Relaxed structures: Fm-3m BaF2(111) on P63/mmc LaSeF(0001)

2 cells of BaF2(111) on 2 of LaSeF(0001), with [10-1] along [2-1-10]; the film is strained by −3.4% and −3.4% in the plane and +3.1% along its normal. The learned potential PET-MAD placed the film on the substrate, for up to three pairs of terminations. DFT then relaxed up to 6 Å on each side of the interface, with the rest of the substrate held and the rest of the film rigid, and the same atoms of each slab alone.

The interface (12 Ba, 34 F, 10 La and 10 Se atoms), relaxed in r2SCAN+rVV10:
66
Lattice="-2.1027 3.642 0 -6.308 -3.642 0 0 0 56" pbc="T T F"
Se -6.18 -3.568 7.265
F -2.372 -1.369 8.55
La -2.009 1.266 8.85
F -6.209 -1.161 9.188
La -6.407 1.154 9.293
Se -4.14 0.04 11.125
Se -0.072 -0.041 11.161
F -4.205 -2.428 13.193
La -6.308 -1.214 13.193
La -2.103 -1.214 13.193
F -2.103 1.214 13.193
Se -4.205 0 15.241
Se 0 0 15.241
La -4.205 -2.428 17.289
F -6.308 -1.214 17.289
F -2.103 -1.214 17.289
La -2.103 1.214 17.289
Se -4.205 0 19.338
Se 0 0 19.338
F -4.205 -2.428 21.386
La -6.308 -1.214 21.386
La -2.103 -1.214 21.386
F -2.103 1.214 21.386
Se -0.042 -0.024 23.41
Se -4.162 0.026 23.472
La -4.264 -2.46 25.386
F -6.362 -1.245 25.444
La -2.056 1.242 25.645
F -2.015 -1.162 25.769
F -6.135 -3.541 26.735
Se -4.41 -0.117 27.365
F -1.851 1.363 28.305
Ba -1.977 -1.136 29.275
Ba -6.263 -1.176 29.524
F -6.185 -3.56 30.386
F -4.108 0.063 30.508
F -1.968 -1.128 32.108
F -6.223 -1.155 32.171
Ba -4.086 0.077 33.119
Ba -6.213 -3.578 33.16
F -4.099 -2.358 34.115
F -1.996 1.284 34.115
F -6.2 -3.57 35.846
F -4.098 0.072 35.846
Ba -4.099 -2.357 36.813
Ba -1.996 1.285 36.813
F -6.202 -1.144 37.78
F -1.996 -1.144 37.78
F -4.098 -2.356 39.511
F -1.995 1.286 39.511
Ba -6.201 -1.143 40.478
Ba -1.996 -1.143 40.478
F -6.202 -3.572 41.445
F -4.099 0.07 41.445
F -6.2 -1.142 43.176
F -1.995 -1.142 43.176
Ba -6.208 -3.571 44.153
Ba -4.105 0.071 44.153
F -4.099 -2.357 45.135
F -1.996 1.285 45.135
F -6.203 -3.575 46.831
F -4.1 0.067 46.831
Ba -4.103 -2.364 47.819
Ba -2 1.278 47.819
F -6.203 -1.148 48.744
F -1.998 -1.148 48.744

The strained slab of Fm-3m BaF2(111) alone (12 Ba and 24 F atoms), relaxed in r2SCAN+rVV10:
36
Lattice="-2.1027 3.642 0 -6.308 -3.642 0 0 0 33.6" pbc="T T F"
F -4.116 -2.366 6.702
F -2.013 1.276 6.702
Ba -6.22 -1.154 7.627
Ba -2.015 -1.154 7.627
F -6.219 -3.583 8.613
F -4.116 0.059 8.613
F -6.218 -1.151 10.312
F -2.013 -1.151 10.312
Ba -6.22 -3.581 11.294
Ba -4.117 0.061 11.294
F -4.116 -2.366 12.269
F -2.013 1.275 12.269
F -6.217 -3.579 14
F -4.115 0.063 14
Ba -4.116 -2.365 14.968
Ba -2.013 1.277 14.968
F -6.219 -1.152 15.934
F -2.013 -1.152 15.934
F -4.115 -2.365 17.665
F -2.012 1.277 17.665
Ba -6.218 -1.151 18.632
Ba -2.013 -1.151 18.632
F -6.219 -3.58 19.599
F -4.116 0.061 19.599
F -6.218 -1.151 21.33
F -2.012 -1.151 21.33
Ba -6.225 -3.58 22.307
Ba -4.122 0.062 22.307
F -4.116 -2.366 23.289
F -2.013 1.276 23.289
F -6.22 -3.584 24.985
F -4.117 0.058 24.985
Ba -4.12 -2.373 25.973
Ba -2.017 1.269 25.973
F -6.22 -1.157 26.898
F -2.015 -1.157 26.898

The interface (12 Ba, 34 F, 10 La and 10 Se atoms), relaxed in r2SCAN+rVV10:
66
Lattice="-2.1027 3.642 0 -6.308 -3.642 0 0 0 57.6" pbc="T T F"
F -5.739 -0.89 6.963
La -6.52 1.086 8.071
Se -4.24 -0.021 9.669
Se -0.001 0 9.746
F -2.119 1.2 11.742
La -4.191 2.431 11.74
La -6.312 -1.221 11.762
F -6.278 1.228 11.778
Se -4.205 0 13.809
Se 0 0 13.809
La -4.205 -2.428 15.858
F -6.308 -1.214 15.858
F -2.103 -1.214 15.858
La -2.103 1.214 15.858
Se -4.205 0 17.906
Se 0 0 17.906
F -4.205 -2.428 19.954
La -6.308 -1.214 19.954
La -2.103 -1.214 19.954
F -2.103 1.214 19.954
Se -4.205 0 22.002
Se 0 0 22.002
F -4.183 2.44 24.042
F -6.338 -1.232 24.102
La -6.288 1.225 24.051
La -2.12 1.203 24.055
Se -4.172 0.017 26.064
Se -2.128 3.625 26.183
La -6.13 -1.115 27.7
F -6.656 1.008 28.746
F -6.644 -1.417 30.172
F -4.477 2.258 30.583
Ba -6.593 1.036 31.35
Ba -2.412 1.022 31.349
F -4.535 -0.204 32.329
F -2.368 3.475 32.334
F -2.401 1.027 34.022
F -6.602 1.029 34.071
Ba -4.502 -0.187 35.033
Ba -2.398 3.456 35.027
F -6.603 -1.4 36.004
F -4.5 2.242 36.004
F -4.502 -0.187 37.736
F -2.4 3.455 37.736
Ba -6.604 -1.4 38.703
Ba -4.501 2.242 38.703
F -6.603 1.028 39.669
F -2.398 1.028 39.669
F -6.605 -1.401 41.4
F -4.502 2.241 41.4
Ba -6.604 1.028 42.368
Ba -2.399 1.028 42.368
F -4.5 -0.186 43.334
F -2.398 3.456 43.334
F -6.605 1.028 45.065
F -2.4 1.028 45.065
Ba -4.498 -0.181 46.042
Ba -2.395 3.461 46.042
F -6.604 -1.4 47.024
F -4.501 2.242 47.024
F -4.497 -0.187 48.721
F -2.394 3.455 48.721
Ba -6.596 -1.4 49.708
Ba -4.493 2.242 49.708
F -6.599 1.027 50.634
F -2.393 1.027 50.634
